Crystal record: FrPbCO3F (P-6m2)

The starting structure is a guess, made by putting other elements into another crystal's structure, with its cell estimated from like compounds, by learned potentials and a fit to DFT's volumes.

How was it computed?
Structure relaxed by HSE06 in our DFT code. Also run on that structure: MS-B86bl (VASP). Relaxed separately: r2SCAN (our DFT code) and the machine-learned potential PET-MAD-S 1.6.

Computing times, on virtual CPUs of a shared Intel Xeon server
Method | k-points | One run
HSE06 (our DFT code) | 5×5×5 | 96 s on 2 CPUs
HSE06 (VASP) | 3×3×3 | not given
r2SCAN (our DFT code) | 5×5×5 | 55 s on 1 CPU
MS-B86bl (VASP) | 5×5×5 | not given
r2SCAN+rVV10 (our DFT code) | 5×5×5 | 28 s on 1 CPU
N12-SX (VASP) | 3×3×3 | not given
PET-MAD-S 1.6 | n/a | under 1 s on 1 CPU
One run is the wall time to compute the 7-atom cell from scratch, at fixed geometry with those k-points, plus any analysis of its bands, orbitals and charges, which differs between methods. Semilocal runs correct the energies, forces and stresses of HSE06 (VASP) for a coarse k-mesh, and a single run's time leaves them out.

Spin-orbit coupling is left out of the properties listed below, though the crystal holds Pb. The formation energy's elemental references include diamond-cubic C. MS-B86bl is a meta-GGA “made simple”, meant for molecules on metals. MS-B86bl typically makes a semiconductor's gap 0.8 eV too narrow.

What does the calculation predict?
Property | Method and value
Band gap (eV) | HSE06 gives 4.62, r2SCAN gives 3.87, MS-B86bl gives 3.70
Formation energy (eV/atom) | HSE06 gives −1.789, r2SCAN gives −1.911
Volume per atom (Å³) | HSE06 gives 18.79, r2SCAN gives 18.55, PET-MAD-S 1.6 gives 18.73
Harmonic-mean electron mass (m_e) | r2SCAN gives 0.541, MS-B86bl gives 0.539
Harmonic-mean hole mass (m_e) | r2SCAN gives 0.90, MS-B86bl gives 0.92
Highest TO phonon at Γ (cm⁻¹) | PET-MAD-S 1.6 gives 1399

In HSE06 the gap is indirect.

What is known of its stability?
At 0 K, PBEsol in our DFT code finds it unstable, with imaginary vibration at the zone centre (down to 103i cm⁻¹).

Where are the atoms?
The crystal is hexagonal, P-6m2 (No. 187), with a = 5.472 Å, c = 5.073 Å. Its sites are C 1d (1/3, 2/3, 1/2); O 3k (0.0628, 0.5314, 1/2); F 1a (0, 0, 0); Pb 1b (0, 0, 1/2); Fr 1e (2/3, 1/3, 0).